Relaxed structures: Os on AlSb(001)

The contact is strained to fit the semiconductor's face, in one or more orientations, and the learned potential PET-MAD chose the terminations. DFT then relaxed each cell, with the semiconductor's middle held.

A periodic cell with two interfaces (Al36Os104Sb35), relaxed in r2SCAN:
175
Lattice="4.3701 8.7402 0 -8.7402 4.3701 0 2.2498 -5.2645 35.7522" pbc="T T T"
Al -2.185 2.185 0.772
Al -6.555 6.555 0.772
Al -2.185 6.555 0.772
Al 2.185 6.555 0.772
Al -2.185 10.925 0.772
Sb -6.555 4.37 2.318
Sb -2.185 4.37 2.318
Sb 2.185 4.37 2.318
Sb -2.185 8.74 2.318
Sb 2.185 8.74 2.318
Al 0 0 3.863
Al -4.37 4.37 3.863
Al 0 4.37 3.863
Al -4.37 8.74 3.863
Al 0 8.74 3.863
Sb -4.37 2.185 5.408
Sb 0 2.185 5.408
Sb -4.37 6.555 5.408
Sb 0 6.555 5.408
Sb -4.37 10.925 5.408
Al 2.181 6.68 6.945
Al -2.237 2.021 6.986
Al -2.143 6.223 6.973
Al -6.559 6.816 6.968
Al -2.253 10.656 7.09
Os -4.39 1.903 8.3
Sb -3.308 4.291 8.831
Sb 2.125 4.707 8.835
Sb -1.892 8.235 8.77
Sb 1.735 8.634 8.798
Sb 0.534 1.051 8.851
Al -0.702 5.329 9.163
Al -5.436 6.221 9.217
Al -3.905 10.188 9.209
Al -6.276 3.3 9.265
Al -0.771 9.415 11.15
Os -2.479 1.441 11.206
Os 0.076 2.33 11.224
Os -4.515 3.161 11.199
Os 2.754 3.269 11.249
Os -1.903 4.112 11.188
Os 0.703 4.944 11.237
Os -6.576 4.96 11.193
Os -3.97 5.828 11.241
Os 3.283 5.851 11.231
Os -1.31 6.813 11.192
Os -3.391 8.474 11.223
Al -0.445 -0.328 11.263
Os -7.225 2.325 11.347
Os 1.279 7.639 11.267
Os -1.439 2.597 13.33
Os -6.086 3.492 13.348
Os -0.858 5.256 13.325
Os -5.515 6.113 13.336
Os -2.887 6.989 13.345
Os -2.042 0.01 13.393
Os 0.599 0.876 13.398
Os -4.056 1.747 13.408
Os 1.171 3.48 13.372
Os -3.479 4.361 13.362
Os 3.812 4.377 13.37
Os 1.77 6.127 13.366
Os 4.358 6.984 13.437
Os -0.28 7.878 13.402
Os -2.32 9.589 13.433
Os -0.477 -0.279 15.526
Os 2.151 0.584 15.532
Os 0.105 2.345 15.535
Os -4.555 3.219 15.53
Os 2.73 3.205 15.514
Os -1.925 4.08 15.509
Os 0.686 4.962 15.499
Os -3.964 5.835 15.503
Os 3.31 5.821 15.55
Os -1.346 6.704 15.538
Os -3.399 8.442 15.534
Os -0.752 9.328 15.524
Os -2.513 1.469 15.555
Os -7.169 2.343 15.562
Os 1.272 7.572 15.564
Os 0.017 -1.769 17.724
Os -2.023 -0.017 17.706
Os 0.603 0.859 17.716
Os -4.06 1.734 17.729
Os 3.233 1.731 17.704
Os -1.434 2.61 17.698
Os -6.093 3.481 17.686
Os 1.185 3.475 17.717
Os 3.809 4.344 17.715
Os -3.476 4.35 17.709
Os -0.85 5.223 17.718
Os 1.765 6.093 17.706
Os -2.893 6.968 17.703
Os -0.273 7.842 17.715
Os -2.312 9.591 17.714
Os 1.566 -2.03 19.896
Os -0.485 -0.283 19.88
Os -5.134 0.587 19.878
Os 2.153 0.596 19.899
Os -2.507 1.471 19.904
Os 0.095 2.342 19.906
Os -4.557 3.217 19.9
Os 2.734 3.212 19.903
Os -1.928 4.092 19.911
Os 0.692 4.961 19.898
Os -3.979 5.829 19.899
Os 3.307 5.829 19.906
Os -1.341 6.708 19.911
Os 1.28 7.582 19.918
Os -3.385 8.447 19.9
Os 0.005 -1.749 22.039
Os -6.681 0.87 22.029
Os 0.59 0.871 22.041
Os -6.113 3.493 22.037
Os -2.895 6.977 22.049
Os -0.262 7.86 22.049
Os -2.035 -0.001 22.059
Os 3.218 1.748 22.052
Os -4.071 1.75 22.055
Os -1.441 2.629 22.077
Os 1.182 3.488 22.064
Os -3.485 4.364 22.065
Os 3.809 4.359 22.051
Os -0.862 5.244 22.076
Os 1.772 6.122 22.065
Os -5.152 0.601 24.142
Os -3.385 8.473 24.132
Os 1.562 -2.004 24.159
Os -0.458 -0.274 24.157
Os 2.113 0.604 24.185
Os -2.545 1.526 24.181
Os 0.119 2.366 24.168
Os -4.576 3.222 24.158
Os 2.74 3.224 24.198
Os 0.687 4.955 24.163
Os -3.975 5.848 24.203
Os 3.342 5.826 24.174
Os -1.362 6.728 24.192
Os -3.071 -1.134 24.306
Os -1.916 4.106 24.267
Al -1.875 0.256 26.234
Al 3.139 1.614 26.296
Al -5.933 1.762 26.321
Al -2.57 5.756 26.305
Al 1.85 5.979 26.253
Sb 1.003 -0.47 26.446
Sb 4.069 4.3 26.421
Sb -0.376 7.887 26.415
Sb -3.335 2.901 26.526
Sb -0.088 3.733 26.458
Sb -6.492 0.746 28.844
Sb -2.105 0.476 28.914
Sb 2.31 1.974 28.893
Sb -2.172 6.308 28.934
Sb 2.232 6.294 28.929
Al 0.065 -3.079 30.344
Al -4.305 1.291 30.344
Al 0.065 1.291 30.344
Al 4.435 1.291 30.344
Al 0.065 5.661 30.344
Sb -4.305 -0.894 31.889
Sb 0.065 -0.894 31.889
Sb -4.305 3.476 31.889
Sb 0.065 3.476 31.889
Sb 4.435 3.476 31.889
Al -2.12 -0.894 33.435
Al 2.25 -0.894 33.435
Al -2.12 3.476 33.435
Al 2.25 3.476 33.435
Al -2.12 7.846 33.435
Sb 2.25 -3.079 34.98
Sb -2.12 1.291 34.98
Sb 2.25 1.291 34.98
Sb -2.12 5.661 34.98
Sb 2.25 5.661 34.98

A periodic cell with two interfaces (Al34Os66Sb33), relaxed in r2SCAN:
133
Lattice="8.7402 0 0 0 8.7402 0 -2.4697 1.8549 36.6274" pbc="T T T"
Al 2.185 2.185 0.772
Al 6.555 2.185 0.772
Al 2.185 6.555 0.772
Al 6.555 6.555 0.772
Sb 2.185 4.37 2.318
Sb 6.555 4.37 2.318
Sb 2.185 8.74 2.318
Sb 6.555 8.74 2.318
Al 0 4.37 3.863
Al 4.37 4.37 3.863
Al 0 8.74 3.863
Al 4.37 8.74 3.863
Sb 0 2.185 5.408
Sb 4.37 2.185 5.408
Sb 0 6.555 5.408
Sb 4.37 6.555 5.408
Al 2.154 2.188 6.97
Al 6.585 2.19 6.969
Al 2.154 6.558 6.97
Al 6.586 6.56 6.968
Sb 1.802 4.373 8.518
Sb 6.928 4.376 8.519
Sb 1.802 8.743 8.519
Sb 6.929 8.746 8.518
Sb 4.365 2.191 9.987
Sb 4.365 6.562 9.991
Al 1.395 2.192 10.531
Al 7.333 2.191 10.529
Al 1.394 6.561 10.529
Al 7.334 6.562 10.527
Os -0.007 4.376 10.55
Os -0.004 8.747 10.552
Os 2.904 4.379 10.957
Os 5.823 4.377 10.957
Os 2.906 8.748 10.957
Os 5.826 8.744 10.957
Os -0.007 2.191 12.588
Os 2.927 2.191 12.562
Os 5.805 2.192 12.562
Os -0.007 6.561 12.587
Os 2.925 6.564 12.56
Os 5.806 6.559 12.561
Os 1.48 4.376 13.219
Os 4.362 4.376 13.219
Os 7.25 4.376 13.223
Os 1.478 8.747 13.216
Os 4.371 8.747 13.218
Os 7.247 8.748 13.22
Os 1.478 2.19 14.8
Os 4.363 2.192 14.82
Os 7.251 2.19 14.807
Os 1.478 6.564 14.796
Os 4.363 6.562 14.816
Os 7.249 6.561 14.802
Os -0.003 4.377 15.542
Os -0.004 8.746 15.54
Os 2.888 4.376 15.554
Os 5.835 4.376 15.558
Os 2.891 8.747 15.553
Os 5.837 8.75 15.559
Os 0.002 2.193 17.119
Os 2.902 2.192 17.123
Os 5.819 2.193 17.131
Os 0.003 6.562 17.108
Os 2.906 6.562 17.116
Os 5.816 6.56 17.12
Os 1.464 4.371 17.88
Os 4.356 4.367 17.892
Os 7.266 4.372 17.872
Os 7.278 8.748 17.872
Os 1.468 8.751 17.879
Os 4.353 8.758 17.895
Os 1.451 6.564 19.443
Os 4.343 6.562 19.439
Os 7.29 6.556 19.424
Os 1.447 2.189 19.489
Os 4.334 2.191 19.494
Os 7.314 2.197 19.458
Os 0.001 4.375 20.178
Os 2.868 4.37 20.2
Os 5.837 4.368 20.181
Os 0.013 8.745 20.185
Os 2.867 8.761 20.214
Os 5.867 8.761 20.159
Os -0.006 2.19 21.731
Os 5.849 2.198 21.692
Os -0.025 6.547 21.694
Os 2.904 6.558 21.716
Os 5.842 6.559 21.659
Os 2.882 2.21 21.799
Os 4.386 8.724 22.421
Os -1.447 4.356 22.49
Os 1.374 4.381 22.487
Os 4.392 4.43 22.49
Os -1.414 8.741 22.453
Os 1.414 8.732 22.512
Al 1.445 6.543 23.838
Al -1.55 6.616 23.827
Al 4.373 6.676 23.877
Sb 5.911 1.321 24.187
Al 2.955 9.486 24.291
Sb 2.842 3.441 24.441
Al -0.019 4.063 24.612
Al 0.004 8.91 24.574
Sb 5.838 4.386 24.798
Sb -0.154 6.379 26.355
Sb -0.215 2.014 26.503
Sb 4.086 6.847 26.667
Sb 3.927 9.717 26.843
Al 6.291 1.812 28.039
Al 6.367 6.296 28.035
Al 1.897 6.268 28.11
Al 1.8 1.785 28.241
Sb 1.917 4.055 29.647
Sb 6.257 4.052 29.575
Sb 6.312 8.418 29.682
Sb 1.851 8.36 29.764
Al -0.285 4.04 31.22
Al 4.086 4.04 31.22
Al -0.285 8.41 31.22
Al 4.086 8.41 31.22
Sb -0.285 1.855 32.765
Sb 4.086 1.855 32.765
Sb -0.285 6.225 32.765
Sb 4.086 6.225 32.765
Al 1.9 1.855 34.31
Al 6.271 1.855 34.31
Al 1.9 6.225 34.31
Al 6.271 6.225 34.31
Sb 1.9 4.04 35.855
Sb 6.271 4.04 35.855
Sb 1.9 8.41 35.855
Sb 6.271 8.41 35.855

A periodic cell with two interfaces (Al43Os118Sb46), relaxed in r2SCAN:
207
Lattice="4.3701 8.7402 0 -8.7402 8.7402 0 1.8398 -2.0782 37.0396" pbc="T T T"
Al -2.185 2.185 0.772
Al -6.555 6.555 0.772
Al -2.185 6.555 0.772
Al 2.185 6.555 0.772
Al -6.555 10.925 0.772
Al -2.185 10.925 0.772
Sb -2.185 4.37 2.318
Sb 2.185 4.37 2.318
Sb -6.555 8.74 2.318
Sb -2.185 8.74 2.318
Sb 2.185 8.74 2.318
Sb -2.185 13.11 2.318
Al 0 0 3.863
Al -4.37 4.37 3.863
Al 0 4.37 3.863
Al -4.37 8.74 3.863
Al 0 8.74 3.863
Al -4.37 13.11 3.863
Sb 0 2.185 5.408
Sb -4.37 6.555 5.408
Sb 0 6.555 5.408
Sb -4.37 10.925 5.408
Sb 0 10.925 5.408
Sb -4.37 15.295 5.408
Al -2.175 11.024 6.923
Al -2.217 2.182 6.968
Al -6.574 6.539 6.951
Al 2.173 6.541 7.005
Al -2.168 6.554 6.967
Al -6.552 11.047 7.016
Sb -1.507 4.354 8.303
Sb -7.022 8.734 8.396
Sb 1.471 8.725 8.407
Sb -1.647 8.846 8.367
Sb -2.302 13.148 8.558
Sb 2.667 4.441 8.657
Al -4.369 8.685 8.708
Sb -2.652 3.492 10.81
Sb 0.66 4.804 10.8
Sb -3.659 6.707 10.772
Sb 3.804 7.481 10.82
Sb -4.471 10.54 10.814
Al -4.103 13.474 10.841
Al -6.36 8.294 11.014
Al 0.965 8.253 11.012
Al -1.555 9.768 11
Al -1.265 12.934 10.975
Os -1.139 4.311 12.907
Os -3.941 4.792 12.864
Al -0.063 1.714 12.962
Os 1.703 3.778 13.005
Os 3.531 5.809 12.994
Os 0.669 6.334 12.99
Os -2.162 6.854 12.994
Os -5.006 7.354 13.012
Os -7.789 7.873 13.018
Os 2.502 8.413 13
Os -0.361 8.887 13.015
Os -3.209 9.453 12.999
Os -5.937 9.919 13
Os 1.407 10.901 13.024
Os -1.356 11.431 13.004
Os -4.259 12.001 13.03
Os -2.45 14.058 12.956
Os -2.641 3.78 15.038
Os 1.195 0.711 15.134
Os 0.155 3.28 15.109
Os 1.958 5.341 15.081
Os -0.876 5.845 15.072
Os -3.684 6.354 15.066
Os -6.524 6.869 15.118
Os 3.765 7.401 15.097
Os 0.943 7.901 15.1
Os -1.91 8.412 15.098
Os -4.718 8.928 15.097
Os 2.742 9.98 15.124
Os -0.095 10.485 15.101
Os -2.921 10.992 15.091
Os -5.787 11.505 15.093
Os -1.128 13.059 15.054
Os -3.942 13.577 15.093
Os -0.096 1.733 17.212
Os 1.703 3.788 17.215
Os -1.131 4.302 17.212
Os -3.942 4.8 17.179
Os 3.506 5.843 17.198
Os 0.666 6.348 17.201
Os -2.152 6.866 17.207
Os -4.971 7.377 17.205
Os -7.816 7.894 17.222
Os 2.475 8.404 17.22
Os -0.345 8.92 17.196
Os -3.179 9.44 17.21
Os -5.999 9.953 17.221
Os 1.446 10.989 17.222
Os -1.379 11.505 17.202
Os -4.216 12.011 17.195
Os -2.401 14.053 17.213
Os -2.672 3.804 19.345
Os -3.695 6.372 19.347
Os 3.752 7.4 19.344
Os -5.761 11.514 19.347
Os 1.188 0.721 19.361
Os 0.15 3.292 19.362
Os 1.956 5.353 19.357
Os -0.877 5.865 19.354
Os -6.527 6.891 19.352
Os 0.929 7.913 19.362
Os -1.897 8.429 19.353
Os -4.728 8.947 19.358
Os 2.718 9.974 19.36
Os -0.1 10.488 19.35
Os -2.924 11.006 19.351
Os -1.119 13.06 19.35
Os -3.96 13.578 19.352
Os 0.92 -0.844 21.51
Os -0.102 1.736 21.493
Os 1.693 3.79 21.501
Os -1.128 4.301 21.51
Os -3.943 4.812 21.502
Os 3.507 5.845 21.504
Os 0.667 6.359 21.515
Os -2.156 6.869 21.511
Os -4.975 7.376 21.5
Os 2.49 8.403 21.513
Os -0.354 8.925 21.502
Os -3.177 9.437 21.499
Os -6.02 9.955 21.509
Os 1.45 10.982 21.521
Os -1.377 11.499 21.496
Os -4.214 12.012 21.496
Os -2.406 14.074 21.495
Os 1.163 0.701 23.628
Os 2.961 2.783 23.596
Os 0.162 3.284 23.634
Os -2.662 3.806 23.646
Os 1.963 5.333 23.623
Os -0.882 5.855 23.641
Os -3.698 6.364 23.635
Os -6.512 6.897 23.619
Os 3.769 7.382 23.639
Os 0.942 7.918 23.627
Os -1.902 8.419 23.618
Os -4.724 8.928 23.604
Os 2.731 9.949 23.634
Os -0.109 10.473 23.617
Os -2.917 10.991 23.596
Os -1.124 13.045 23.612
Os -3.935 13.57 23.597
Os -0.11 1.729 25.733
Os 1.659 3.792 25.709
Os -1.076 4.271 25.713
Os -3.99 4.756 25.729
Os 3.532 5.767 25.694
Os 0.685 6.308 25.686
Os -2.191 6.847 25.724
Os -4.957 7.357 25.725
Os -0.371 8.881 25.72
Os -3.214 9.441 25.713
Os -5.98 9.948 25.681
Os 1.424 10.988 25.718
Os -1.379 11.454 25.686
Os -4.223 11.965 25.651
Os -2.373 14.053 25.697
Os 0.948 -0.879 25.776
Os 2.493 8.361 25.784
Al 1.25 0.999 27.723
Al -3.56 13.214 27.698
Al 0.786 7.891 27.752
Al -1.682 9.57 27.761
Al 2.705 10.209 27.753
Sb 0.395 4.86 27.922
Al -6.357 6.808 27.872
Sb 3.741 7.158 27.943
Sb -4.563 10.471 27.897
Sb 0.125 11.834 27.926
Sb -3.44 6.447 28.058
Sb 1.85 -0.099 30.066
Sb -2.518 4.403 30.115
Sb -2.465 8.673 30.131
Sb 1.799 8.993 30.062
Sb -2.554 13.418 30.096
Sb 1.802 3.734 30.209
Al -0.345 4.477 31.632
Al 4.025 4.477 31.632
Al -4.715 8.847 31.632
Al -0.345 8.847 31.632
Al 4.025 8.847 31.632
Al -0.345 13.217 31.632
Sb -0.345 2.292 33.177
Sb -4.715 6.662 33.177
Sb -0.345 6.662 33.177
Sb 4.025 6.662 33.177
Sb -4.715 11.032 33.177
Sb -0.345 11.032 33.177
Al 1.84 2.292 34.722
Al -2.53 6.662 34.722
Al 1.84 6.662 34.722
Al -2.53 11.032 34.722
Al 1.84 11.032 34.722
Al -2.53 15.402 34.722
Sb 1.84 0.107 36.267
Sb -2.53 4.477 36.267
Sb 1.84 4.477 36.267
Sb -2.53 8.847 36.267
Sb 1.84 8.847 36.267
Sb -2.53 13.217 36.267
